Relaxed structures from a DFT study of interstitial Na at the triple Shockley stacking fault (5,3) on (0001) in SiC (P63mc); 4H polytype

They can include metastable forms, forms that only their symmetry keeps from distorting, and reference structures, such as a clean host or a free molecule. Many lattices were held, and may come from another functional. Learned potentials proposed many of the starting structures, and made any amorphous part.

A periodic cell with the fault and a point defect at one site (144 C, 1 Na and 144 Si atoms, charge +1), relaxed in r2SCAN:
289
Lattice="9.2277 -5.3276 0 0 10.6552 0 -1.538 -0.8879 30.1988" pbc="T T T"
Si 4.614 -2.665 0.011
Si 7.69 -2.665 0.011
Si 0 -0.001 0.011
Si 3.076 -0.001 0.011
Si 6.152 -0.001 0.011
Si 1.538 2.663 0.011
Si 4.614 2.663 0.011
Si 7.69 2.663 0.011
Si 0.001 5.327 0.011
Si 3.076 5.327 0.011
Si 6.152 5.327 0.011
Si 1.538 7.991 0.011
C 4.615 -2.665 1.9
C 7.691 -2.665 1.9
C 0.001 -0.001 1.9
C 3.077 -0.001 1.9
C 6.153 -0.001 1.9
C 1.539 2.663 1.9
C 4.615 2.663 1.9
C 7.69 2.663 1.9
C 0.001 5.327 1.9
C 3.077 5.327 1.9
C 6.152 5.326 1.9
C 1.539 7.99 1.9
Si 6.152 -3.553 2.521
Si 1.539 -0.889 2.521
Si 4.615 -0.889 2.521
Si 7.691 -0.889 2.521
Si 0.001 1.775 2.521
Si 3.077 1.775 2.521
Si 6.153 1.775 2.521
Si 1.539 4.439 2.521
Si 4.614 4.439 2.521
Si 7.69 4.439 2.521
Si 0.001 7.102 2.521
Si 3.077 7.102 2.521
C 6.152 -3.553 4.406
C 1.538 -0.889 4.406
C 4.615 -0.89 4.406
C 7.69 -0.889 4.406
C 0 1.774 4.406
C 3.076 1.774 4.406
C 6.152 1.774 4.406
C 1.538 4.439 4.406
C 4.614 4.438 4.406
C 7.69 4.438 4.406
C 0 7.102 4.406
C 3.077 7.102 4.406
Si 7.69 -4.441 5.032
Si 3.076 -1.777 5.032
Si 6.153 -1.778 5.032
Si 1.538 0.886 5.032
Si 4.614 0.886 5.032
Si 7.69 0.886 5.032
Si 6.152 3.55 5.032
Si 0.001 3.55 5.032
Si 3.076 3.55 5.031
Si 1.538 6.215 5.032
Si 4.614 6.214 5.032
Si 0 8.878 5.032
C 7.69 -4.442 6.924
C 3.077 -1.777 6.925
C 6.153 -1.778 6.924
C 1.538 0.886 6.925
C 4.614 0.886 6.924
C 7.69 0.886 6.926
C 6.151 3.549 6.924
C 0.001 3.55 6.925
C 3.076 3.55 6.924
C 1.538 6.215 6.924
C 4.614 6.214 6.926
C 0 8.878 6.924
Si 6.153 -3.554 7.542
Si 1.538 -0.89 7.541
Si 4.616 -0.891 7.54
Si 7.691 -0.89 7.542
Si 0 1.774 7.541
Si 3.077 1.774 7.541
Si 6.151 1.774 7.542
Si 1.538 4.44 7.54
Si 4.613 4.438 7.542
Si 7.688 4.437 7.54
Si 0 7.103 7.542
Si 3.076 7.103 7.542
C 6.154 -3.555 9.433
C 1.539 -0.89 9.432
C 4.619 -0.892 9.429
C 7.693 -0.89 9.433
C 0 1.774 9.432
C 3.077 1.775 9.432
C 6.151 1.773 9.433
C 1.539 4.443 9.429
C 4.612 4.438 9.433
C 7.686 4.436 9.429
C 0 7.104 9.433
C 3.078 7.104 9.433
Si -0.004 -0.004 10.043
Si 3.082 -0.004 10.043
Si 6.156 -0.004 10.05
Si 1.539 2.668 10.043
Si 0.002 5.33 10.05
Si 6.15 5.324 10.05
Si 4.618 -2.667 10.05
Si 7.691 -2.665 10.051
Si 4.615 2.662 10.051
Si 7.687 2.661 10.05
Si 3.076 5.33 10.05
Si 1.539 7.99 10.051
C 4.622 -2.668 11.943
C 7.692 -2.665 11.947
C -0.008 -0.006 11.933
C 3.087 -0.006 11.933
C 6.16 -0.005 11.943
C 1.54 2.673 11.933
C 4.615 2.663 11.947
C 7.684 2.66 11.943
C 0.002 5.334 11.943
C 3.077 5.334 11.943
C 6.147 5.322 11.943
C 1.54 7.991 11.947
Si 1.539 0.887 12.512
Si 7.68 -4.445 12.552
Si 3.087 -1.784 12.552
Si 6.155 -1.778 12.571
Si 4.626 0.882 12.552
Si 7.691 0.887 12.569
Si 0 3.563 12.552
Si 3.079 3.563 12.552
Si 6.152 3.55 12.571
Si 1.54 6.216 12.571
Si 4.615 6.215 12.569
Si -0.008 8.871 12.552
C 7.655 -4.447 14.448
C 3.101 -1.804 14.449
C 1.54 0.888 14.367
C 4.651 0.881 14.448
C -0.011 3.586 14.448
C 3.09 3.586 14.448
C -0.022 8.851 14.449
C 6.152 -1.775 14.47
C 7.691 0.888 14.466
C 6.155 3.552 14.47
C 1.54 6.213 14.47
C 4.616 6.215 14.466
Si 1.54 -1.004 15.012
Si -0.099 1.833 15.011
Si 3.177 1.833 15.012
Si 6.134 -3.548 15.099
Si 4.62 -0.891 15.097
Si 7.678 -0.874 15.099
Si 6.172 1.78 15.099
Si 1.54 4.444 15.097
Si 7.687 4.437 15.097
Si 4.629 4.453 15.099
Si -0.004 7.084 15.099
Si 3.083 7.084 15.099
Na 1.539 0.887 16.355
C 6.142 -3.554 16.991
C 1.539 -0.982 17.026
C 4.647 -0.906 16.993
C 7.688 -0.878 16.991
C -0.08 1.822 17.026
C 3.157 1.822 17.026
C 6.164 1.774 16.991
C 4.619 4.45 16.991
C 7.659 4.421 16.993
C 1.54 4.476 16.993
C -0.006 7.095 16.991
C 3.084 7.095 16.991
Si 4.616 -2.678 17.635
Si 7.644 -2.637 17.649
Si 6.167 0.006 17.635
Si 7.69 2.649 17.635
Si 4.661 2.69 17.649
Si -0.011 5.335 17.635
Si 3.089 5.336 17.635
Si 6.14 5.334 17.635
Si 1.539 7.937 17.649
Si -0.096 -0.056 17.714
Si 3.174 -0.056 17.713
Si 1.539 2.775 17.713
C 4.614 -2.665 19.527
C 7.679 -2.658 19.535
C 6.153 0.002 19.526
C 4.626 2.67 19.534
C 7.692 2.663 19.527
C 0 5.327 19.527
C 3.079 5.327 19.527
C 6.153 5.329 19.527
C 1.539 7.978 19.535
C -0.011 -0.007 19.563
C 3.088 -0.007 19.563
C 1.539 2.677 19.563
Si 6.149 -3.552 20.165
Si 1.539 -0.902 20.17
Si 4.63 -0.897 20.179
Si 7.689 -0.884 20.165
Si -0.011 1.783 20.17
Si 3.088 1.783 20.17
Si 6.156 1.775 20.165
Si 4.616 4.443 20.165
Si 7.676 4.431 20.179
Si 1.539 4.457 20.179
Si -0.002 7.1 20.165
Si 3.079 7.1 20.165
C 6.151 -3.553 22.043
C 1.538 -0.891 22.044
C 7.69 -0.887 22.043
C -0.002 1.777 22.044
C 3.078 1.776 22.044
C 6.153 1.774 22.043
C 4.613 4.44 22.043
C -0.002 7.103 22.043
C 3.077 7.103 22.043
C 4.619 -0.891 22.05
C 1.538 4.445 22.05
C 7.684 4.436 22.05
Si 7.687 -4.441 22.676
Si 3.078 -1.778 22.676
Si 6.155 -1.778 22.678
Si 1.538 0.887 22.673
Si 4.616 0.887 22.676
Si 7.69 0.887 22.676
Si 6.148 3.549 22.678
Si -0.001 3.554 22.676
Si 3.076 3.553 22.676
Si 1.538 6.219 22.678
Si 4.614 6.215 22.676
Si -0.002 8.877 22.676
C 7.689 -4.441 24.554
C 3.076 -1.777 24.554
C 6.153 -1.777 24.555
C 1.537 0.887 24.551
C 4.614 0.887 24.554
C 7.689 0.887 24.554
C -0.001 3.551 24.554
C 3.075 3.551 24.553
C 6.15 3.55 24.555
C 1.537 6.216 24.555
C 4.613 6.215 24.554
C -0.001 8.878 24.554
Si 4.614 -2.665 25.188
Si 7.69 -2.665 25.189
Si 0 -0.001 25.187
Si 3.075 -0.001 25.187
Si 6.152 -0.001 25.188
Si 1.538 2.663 25.187
Si 4.613 2.663 25.189
Si 7.689 2.663 25.188
Si -0.001 5.327 25.188
Si 3.075 5.327 25.188
Si 6.151 5.327 25.188
Si 1.537 7.991 25.189
C 4.614 -2.665 27.074
C 7.69 -2.665 27.074
C 0 -0.001 27.072
C 3.076 -0.001 27.072
C 6.152 -0.001 27.074
C 1.538 2.663 27.072
C 4.613 2.663 27.074
C 7.69 2.663 27.074
C 0 5.327 27.074
C 3.076 5.327 27.074
C 6.152 5.327 27.073
C 1.538 7.991 27.074
Si 7.69 -4.441 27.699
Si 3.076 -1.776 27.698
Si 6.152 -1.777 27.699
Si 1.538 0.887 27.698
Si 4.614 0.887 27.699
Si 7.69 0.887 27.699
Si 0 3.551 27.698
Si 3.076 3.551 27.698
Si 6.152 3.551 27.699
Si 1.538 6.215 27.699
Si 4.614 6.215 27.699
Si 0 8.879 27.698
C 7.69 -4.441 29.58
C 3.076 -1.777 29.58
C 6.152 -1.777 29.58
C 1.538 0.887 29.579
C 4.614 0.887 29.58
C 7.69 0.887 29.58
C 0.001 3.551 29.58
C 3.076 3.551 29.58
C 6.152 3.551 29.58
C 1.538 6.215 29.58
C 4.614 6.215 29.58
C 0 8.879 29.58

A periodic cell with the fault and a point defect at one site (144 C, 1 Na and 144 Si atoms, charge +1), relaxed in r2SCAN:
289
Lattice="9.2277 -5.3276 0 0 10.6552 0 -1.538 -0.8879 30.1988" pbc="T T T"
Si 4.615 -2.658 0.016
Si 7.691 -2.663 0.017
Si 3.068 -0.011 0.024
Si 6.163 -0.01 0.023
Si 1.525 2.662 0.024
Si 7.705 2.662 0.023
Si 0.006 5.326 0.016
Si 3.072 5.342 0.023
Si 6.158 5.342 0.023
Si 9.225 5.326 0.016
Si 1.539 7.992 0.017
Si 4.615 2.664 0.242
C 4.617 -2.662 1.906
C 7.692 -2.663 1.906
C 0.002 0.001 1.906
C 3.078 -0.001 1.914
C 6.155 0 1.914
C 1.539 2.665 1.914
C 7.694 2.665 1.914
C 0.003 5.329 1.906
C 3.077 5.33 1.914
C 6.155 5.33 1.914
C 1.541 7.993 1.906
C 4.616 2.665 2.029
Si 6.155 -3.547 2.542
Si 1.537 -0.889 2.542
Si 4.617 -0.889 2.544
Si 7.696 -0.889 2.542
Si -0.001 1.775 2.542
Si 1.538 4.442 2.544
Si 7.695 4.442 2.544
Si 0.006 7.103 2.542
Si 3.078 7.109 2.542
Si 3.052 1.762 2.577
Si 6.18 1.762 2.577
Si 4.616 4.471 2.577
C 6.154 -3.549 4.422
C 1.539 -0.888 4.422
C 4.617 -0.887 4.423
C 7.694 -0.888 4.422
C 0.001 1.776 4.422
C 3.071 1.773 4.442
C 6.161 1.773 4.442
C 1.541 4.441 4.423
C 4.616 4.449 4.442
C 7.692 4.441 4.423
C 0.004 7.103 4.422
C 3.079 7.107 4.422
Si 7.691 -4.438 5.059
Si 3.077 -1.774 5.06
Si 6.156 -1.774 5.059
Si 1.533 0.885 5.068
Si 4.616 0.885 5.067
Si 7.7 0.885 5.068
Si 0.003 3.551 5.06
Si 3.075 3.554 5.067
Si 6.158 3.555 5.067
Si 1.542 6.217 5.059
Si 4.616 6.225 5.068
Si 0.002 8.879 5.059
C 7.69 -4.439 6.946
C 3.077 -1.775 6.946
C 6.154 -1.775 6.946
C 0.002 3.551 6.946
C 1.54 6.216 6.946
C 0.001 8.879 6.946
C 1.536 0.887 6.95
C 4.615 0.888 6.95
C 7.694 0.887 6.95
C 3.077 3.552 6.95
C 6.154 3.552 6.95
C 4.615 6.219 6.95
Si 6.154 -3.55 7.576
Si 1.538 -0.889 7.576
Si 4.615 -0.889 7.575
Si 7.692 -0.889 7.575
Si 0 1.776 7.576
Si 3.076 1.775 7.576
Si 6.155 1.775 7.576
Si 1.538 4.44 7.575
Si 4.615 4.442 7.576
Si 7.692 4.44 7.575
Si 0.003 7.104 7.575
Si 3.077 7.105 7.575
C 6.153 -3.551 9.456
C 1.538 -0.889 9.456
C 4.614 -0.889 9.456
C 7.69 -0.889 9.456
C 0 1.776 9.456
C 3.076 1.775 9.456
C 6.153 1.775 9.456
C 1.538 4.44 9.456
C 4.614 4.44 9.456
C 7.691 4.44 9.456
C 0.001 7.104 9.456
C 3.076 7.104 9.456
Si 4.614 -2.664 10.083
Si 7.69 -2.664 10.084
Si 0.001 0 10.083
Si 3.076 -0.001 10.083
Si 6.152 -0.001 10.083
Si 1.538 2.664 10.083
Si 4.614 2.664 10.083
Si 7.691 2.664 10.083
Si 0 5.328 10.083
Si 3.076 5.328 10.083
Si 6.153 5.328 10.083
Si 1.538 7.991 10.084
C 4.614 -2.664 11.966
C 7.69 -2.664 11.967
C 0 0 11.967
C 3.076 0 11.966
C 6.152 0 11.966
C 1.538 2.664 11.966
C 4.614 2.664 11.966
C 7.69 2.664 11.966
C 0 5.328 11.966
C 3.076 5.328 11.966
C 6.152 5.328 11.966
C 1.538 7.991 11.967
Si 7.69 -4.44 12.591
Si 3.076 -1.776 12.591
Si 6.152 -1.776 12.591
Si 1.538 0.888 12.591
Si 4.614 0.888 12.591
Si 7.69 0.888 12.591
Si 0 3.552 12.591
Si 3.076 3.552 12.591
Si 6.152 3.552 12.591
Si 1.538 6.215 12.591
Si 4.614 6.215 12.591
Si 0 8.879 12.591
C 7.69 -4.44 14.477
C 3.076 -1.776 14.477
C 6.152 -1.776 14.477
C 1.538 0.888 14.477
C 4.614 0.888 14.476
C 7.69 0.888 14.477
C 0 3.552 14.477
C 3.076 3.551 14.476
C 6.152 3.552 14.477
C 1.538 6.215 14.477
C 4.614 6.215 14.477
C 0 8.879 14.477
Si 6.152 -3.552 15.099
Si 1.538 -0.888 15.099
Si 4.614 -0.888 15.099
Si 7.69 -0.888 15.099
Si 0 1.776 15.099
Si 3.076 1.776 15.099
Si 6.151 1.776 15.099
Si 1.538 4.439 15.099
Si 4.614 4.439 15.099
Si 7.69 4.44 15.099
Si 0 7.103 15.099
Si 3.076 7.103 15.099
C 6.152 -3.552 16.985
C 1.538 -0.887 16.986
C 4.613 -0.887 16.986
C 7.689 -0.888 16.985
C 0.001 1.776 16.986
C 3.076 1.776 16.986
C 6.151 1.776 16.986
C 1.538 4.439 16.986
C 4.614 4.439 16.986
C 7.69 4.44 16.985
C 0 7.104 16.985
C 3.076 7.103 16.985
Si 4.613 -2.663 17.61
Si 7.69 -2.664 17.61
Si 0 0 17.611
Si 3.076 0 17.612
Si 6.151 0 17.611
Si 1.538 2.664 17.612
Si 4.613 2.664 17.612
Si 7.689 2.664 17.61
Si 0 5.327 17.61
Si 3.076 5.327 17.611
Si 6.151 5.327 17.61
Si 1.538 7.992 17.61
C 4.613 -2.663 19.503
C 7.69 -2.664 19.503
C -0.001 0 19.505
C 3.075 0.001 19.507
C 6.151 0 19.505
C 1.538 2.663 19.507
C 4.612 2.663 19.507
C 7.688 2.663 19.503
C 0 5.327 19.503
C 3.075 5.327 19.505
C 6.15 5.327 19.503
C 1.537 7.992 19.503
Si 6.151 -3.552 20.117
Si 1.537 -0.888 20.122
Si 4.613 -0.888 20.122
Si 7.689 -0.888 20.119
Si -0.001 1.775 20.122
Si 3.075 1.775 20.126
Si 6.151 1.775 20.122
Si 1.537 4.439 20.122
Si 4.613 4.439 20.122
Si 7.689 4.439 20.119
Si -0.001 7.103 20.117
Si 3.075 7.103 20.119
C 6.151 -3.552 22.005
C 1.537 -0.889 22.014
C 4.613 -0.889 22.014
C 7.688 -0.888 22.009
C -0.002 1.776 22.014
C 3.075 1.775 22.022
C 6.151 1.776 22.014
C 1.536 4.44 22.014
C 4.613 4.44 22.014
C 7.689 4.44 22.009
C -0.001 7.103 22.005
C 3.075 7.102 22.009
Si 7.685 -4.439 22.625
Si 3.075 -1.779 22.63
Si 6.152 -1.78 22.625
Si 1.534 0.886 22.634
Si 4.615 0.886 22.634
Si 7.692 0.888 22.625
Si -0.004 3.553 22.63
Si 3.075 3.554 22.634
Si 6.154 3.553 22.63
Si 1.534 6.218 22.625
Si 4.615 6.218 22.625
Si -0.002 8.875 22.625
C 7.68 -4.439 24.516
C 3.076 -1.781 24.52
C 6.156 -1.784 24.516
C 1.53 0.884 24.534
C 4.621 0.884 24.534
C 7.699 0.888 24.516
C -0.005 3.554 24.52
C 3.076 3.56 24.534
C 6.156 3.554 24.521
C 1.533 6.223 24.516
C 4.618 6.223 24.516
C -0.004 8.871 24.516
Si 4.617 -2.659 25.15
Si 7.692 -2.668 25.15
Si -0.024 -0.014 25.118
Si 3.076 -0.011 25.143
Si 6.176 -0.014 25.118
Si 1.528 2.669 25.143
Si 4.624 2.669 25.144
Si 7.687 2.659 25.15
Si 0.005 5.328 25.15
Si 6.146 5.328 25.15
Si 3.076 5.355 25.118
Si 1.535 7.996 25.15
C -0.099 -0.057 27.014
C 6.251 -0.057 27.015
C 3.076 -0.023 27.036
C 1.519 2.675 27.036
C 4.634 2.675 27.036
C 3.076 5.441 27.015
C 7.699 -2.681 27.052
C 4.625 -2.647 27.052
C 7.681 2.646 27.052
C 0.02 5.329 27.052
C 6.132 5.329 27.052
C 1.528 8.008 27.052
Si 1.361 0.786 27.602
Si 4.791 0.786 27.603
Si 3.077 3.756 27.603
Si 7.651 -4.444 27.687
Si 3.076 -1.781 27.686
Si 6.175 -1.807 27.687
Si 7.729 0.884 27.687
Si -0.004 3.555 27.686
Si 6.157 3.555 27.686
Si 1.522 6.252 27.687
Si 4.63 6.252 27.687
Si -0.023 8.848 27.687
Na 3.075 1.775 28.333
C 7.684 -4.443 29.572
C 3.077 -1.772 29.576
C 6.161 -1.78 29.572
C 1.511 0.872 29.596
C 4.643 0.872 29.595
C 7.699 0.884 29.572
C 0.005 3.551 29.576
C 3.077 3.584 29.595
C 6.15 3.551 29.576
C 1.539 6.225 29.572
C 4.615 6.225 29.572
C -0.006 8.876 29.572

A periodic cell with the fault and a point defect at one site (144 C, 1 Na and 144 Si atoms, charge +1), relaxed in r2SCAN:
289
Lattice="9.2277 -5.3276 0 0 10.6552 0 -1.538 -0.8879 30.1988" pbc="T T T"
Si 4.615 -2.664 0.004
Si 7.69 -2.664 0.004
Si 0.001 0 0.005
Si 3.077 0 0.004
Si 6.152 0 0.004
Si 1.539 2.664 0.004
Si 4.614 2.664 0.004
Si 7.69 2.664 0.004
Si 0.001 5.327 0.004
Si 3.077 5.327 0.004
Si 6.152 5.327 0.004
Si 1.539 7.991 0.004
C 4.614 -2.664 1.895
C 7.69 -2.664 1.896
C 0 0 1.896
C 3.076 0 1.896
C 6.152 0 1.895
C 1.538 2.664 1.896
C 4.614 2.664 1.895
C 7.69 2.664 1.896
C 0 5.327 1.895
C 3.076 5.327 1.895
C 6.152 5.327 1.896
C 1.538 7.991 1.896
Si 6.152 -3.552 2.514
Si 1.538 -0.888 2.514
Si 4.614 -0.888 2.514
Si 7.69 -0.888 2.514
Si 0 1.776 2.514
Si 3.076 1.776 2.514
Si 6.152 1.775 2.514
Si 1.538 4.44 2.514
Si 4.614 4.439 2.514
Si 7.69 4.439 2.514
Si 0 7.103 2.514
Si 3.076 7.103 2.514
C 6.151 -3.553 4.401
C 1.538 -0.889 4.402
C 4.614 -0.889 4.401
C 7.689 -0.888 4.401
C -0.001 1.776 4.402
C 3.075 1.775 4.401
C 6.151 1.774 4.401
C 1.538 4.44 4.401
C 4.612 4.439 4.401
C 7.689 4.438 4.402
C -0.001 7.102 4.401
C 3.076 7.102 4.401
Si 7.689 -4.44 5.025
Si 3.077 -1.778 5.024
Si 6.152 -1.777 5.025
Si 1.538 0.887 5.025
Si 4.613 0.886 5.025
Si 7.689 0.888 5.025
Si 6.149 3.55 5.024
Si -0.001 3.553 5.024
Si 3.074 3.551 5.025
Si 1.538 6.215 5.025
Si 4.614 6.214 5.025
Si -0.001 8.878 5.025
C 7.688 -4.441 6.92
C 3.079 -1.78 6.918
C 6.153 -1.778 6.921
C 1.537 0.887 6.92
C 4.611 0.885 6.921
C 7.688 0.889 6.921
C 6.146 3.548 6.918
C -0.001 3.555 6.918
C 3.072 3.55 6.921
C 1.538 6.216 6.921
C 4.614 6.212 6.921
C -0.001 8.878 6.92
Si 6.151 -3.553 7.537
Si 1.542 -0.892 7.529
Si 4.616 -0.892 7.536
Si 7.689 -0.886 7.536
Si -0.001 1.78 7.529
Si 3.075 1.775 7.537
Si 6.147 1.773 7.536
Si 1.536 4.442 7.536
Si 4.61 4.436 7.536
Si 7.683 4.435 7.529
Si -0.001 7.102 7.537
Si 3.078 7.101 7.536
C 6.151 -3.553 9.432
C 1.546 -0.895 9.419
C 4.619 -0.894 9.429
C 7.69 -0.882 9.429
C -0.001 1.785 9.419
C 3.075 1.774 9.432
C 6.144 1.771 9.429
C 1.537 4.446 9.429
C 4.607 4.434 9.429
C 7.68 4.433 9.419
C -0.001 7.102 9.432
C 3.082 7.099 9.429
Si 7.688 -2.653 10.037
Si -0.001 -0.001 9.998
Si 3.086 -0.006 10.037
Si 1.539 2.674 10.037
Si 7.68 2.656 10.037
Si 6.14 5.322 10.037
Si 1.547 7.983 10.037
Si 4.615 -2.666 10.056
Si 6.151 -0.001 10.055
Si 4.612 2.662 10.056
Si -0.001 5.328 10.056
Si 3.075 5.326 10.055
C 7.677 -2.631 11.934
C 0 -0.001 11.852
C 3.111 -0.007 11.934
C 7.666 2.635 11.934
C 1.55 2.697 11.934
C 6.116 5.32 11.934
C 1.561 7.962 11.934
C 4.612 -2.664 11.955
C 6.151 -0.001 11.952
C 4.615 2.664 11.955
C 0 5.325 11.955
C 3.076 5.326 11.952
Si 7.589 -4.383 12.498
Si 1.638 0.945 12.498
Si 0 8.762 12.498
Si 3.08 -1.779 12.582
Si 6.138 -1.763 12.585
Si 4.633 0.892 12.585
Si 7.684 0.868 12.585
Si 6.148 3.548 12.582
Si 0 3.556 12.582
Si 3.09 3.565 12.585
Si 1.543 6.195 12.585
Si 4.595 6.219 12.585
Na -0.001 -0.002 13.84
C 7.61 -4.394 14.515
C 3.108 -1.795 14.479
C 6.148 -1.767 14.478
C 1.617 0.933 14.514
C 4.625 0.886 14.478
C 7.684 0.879 14.478
C 6.12 3.533 14.479
C 0.001 3.588 14.479
C 3.08 3.56 14.478
C 1.545 6.206 14.478
C 4.604 6.213 14.478
C 0.001 8.786 14.515
Si 6.106 -3.526 15.133
Si 4.627 -0.882 15.116
Si 7.678 -0.881 15.116
Si 3.122 1.801 15.132
Si 6.152 1.76 15.116
Si 1.551 4.447 15.116
Si 4.601 4.446 15.116
Si 0.001 7.05 15.133
Si 3.077 7.088 15.116
Si 1.635 -0.944 15.195
Si 0.001 1.887 15.195
Si 7.593 4.383 15.195
C 6.142 -3.545 17.014
C 1.552 -0.895 17.039
C 4.616 -0.886 17.001
C 7.689 -0.889 17.001
C 0.002 1.79 17.039
C 3.089 1.782 17.013
C 6.155 1.774 17.001
C 1.542 4.439 17.001
C 4.615 4.442 17.001
C 7.679 4.432 17.039
C 0.002 7.09 17.014
C 3.076 7.102 17.001
Si 4.608 -2.66 17.648
Si 0.002 0 17.648
Si 6.154 0 17.643
Si 4.623 2.668 17.648
Si 0.002 5.319 17.649
Si 3.078 5.328 17.643
Si 7.677 -2.656 17.657
Si 3.092 0.008 17.657
Si 7.691 2.647 17.657
Si 1.554 2.672 17.657
Si 6.139 5.336 17.657
Si 1.54 7.975 17.657
C 4.611 -2.661 19.532
C 7.687 -2.662 19.536
C 0.002 0 19.529
C 3.081 0.003 19.536
C 6.154 0 19.529
C 1.544 2.665 19.536
C 4.62 2.666 19.532
C 7.693 2.66 19.536
C 0.002 5.323 19.532
C 3.078 5.328 19.529
C 6.151 5.331 19.536
C 1.539 7.987 19.536
Si 6.15 -3.549 20.165
Si 1.541 -0.889 20.161
Si 4.617 -0.887 20.163
Si 7.69 -0.887 20.163
Si 0.002 1.777 20.161
Si 3.082 1.778 20.165
Si 6.154 1.774 20.164
Si 1.541 4.44 20.163
Si 4.615 4.441 20.163
Si 7.691 4.439 20.161
Si 0.002 7.099 20.165
Si 3.077 7.102 20.163
C 6.152 -3.551 22.042
C 1.539 -0.888 22.039
C 4.616 -0.888 22.041
C 7.69 -0.888 22.041
C 0.001 1.776 22.039
C 3.079 1.776 22.042
C 6.153 1.775 22.041
C 1.54 4.44 22.041
C 4.614 4.44 22.041
C 7.691 4.439 22.039
C 0.001 7.102 22.042
C 3.077 7.102 22.041
Si 7.691 -4.44 22.668
Si 3.078 -1.776 22.669
Si 6.153 -1.776 22.671
Si 1.54 0.888 22.669
Si 4.616 0.888 22.671
Si 7.691 0.887 22.671
Si 0.001 3.552 22.669
Si 3.077 3.552 22.671
Si 6.153 3.551 22.669
Si 1.54 6.215 22.671
Si 4.615 6.215 22.671
Si 0.001 8.879 22.668
C 7.691 -4.44 24.548
C 3.077 -1.776 24.549
C 1.539 0.888 24.548
C 0.001 3.552 24.549
C 6.153 3.552 24.549
C 0.001 8.879 24.548
C 6.153 -1.776 24.55
C 4.615 0.888 24.55
C 7.691 0.888 24.55
C 3.077 3.552 24.55
C 1.539 6.215 24.55
C 4.615 6.215 24.55
Si 4.615 -2.664 25.181
Si 7.691 -2.664 25.181
Si 0.001 0 25.18
Si 3.077 0 25.181
Si 6.153 0 25.182
Si 1.539 2.664 25.181
Si 4.615 2.664 25.181
Si 7.691 2.664 25.181
Si 0.001 5.327 25.181
Si 3.077 5.328 25.182
Si 6.153 5.328 25.181
Si 1.539 7.992 25.181
C 4.615 -2.664 27.069
C 7.691 -2.664 27.068
C 0.001 0 27.068
C 3.077 0 27.069
C 6.153 0 27.069
C 1.539 2.664 27.069
C 4.615 2.664 27.069
C 7.691 2.664 27.069
C 0.001 5.328 27.069
C 3.077 5.328 27.069
C 6.153 5.328 27.069
C 1.539 7.992 27.068
Si 7.691 -4.44 27.692
Si 3.077 -1.776 27.692
Si 6.153 -1.776 27.692
Si 1.539 0.888 27.692
Si 4.615 0.888 27.692
Si 7.691 0.888 27.692
Si 0.001 3.552 27.692
Si 3.077 3.552 27.692
Si 6.153 3.552 27.692
Si 1.539 6.216 27.692
Si 4.615 6.215 27.692
Si 0.001 8.879 27.692
C 7.691 -4.44 29.575
C 3.077 -1.776 29.575
C 6.153 -1.776 29.575
C 1.539 0.888 29.575
C 4.614 0.888 29.575
C 7.69 0.888 29.575
C 0.001 3.551 29.575
C 3.077 3.551 29.575
C 6.153 3.552 29.575
C 1.539 6.215 29.575
C 4.615 6.215 29.575
C 0.001 8.879 29.575
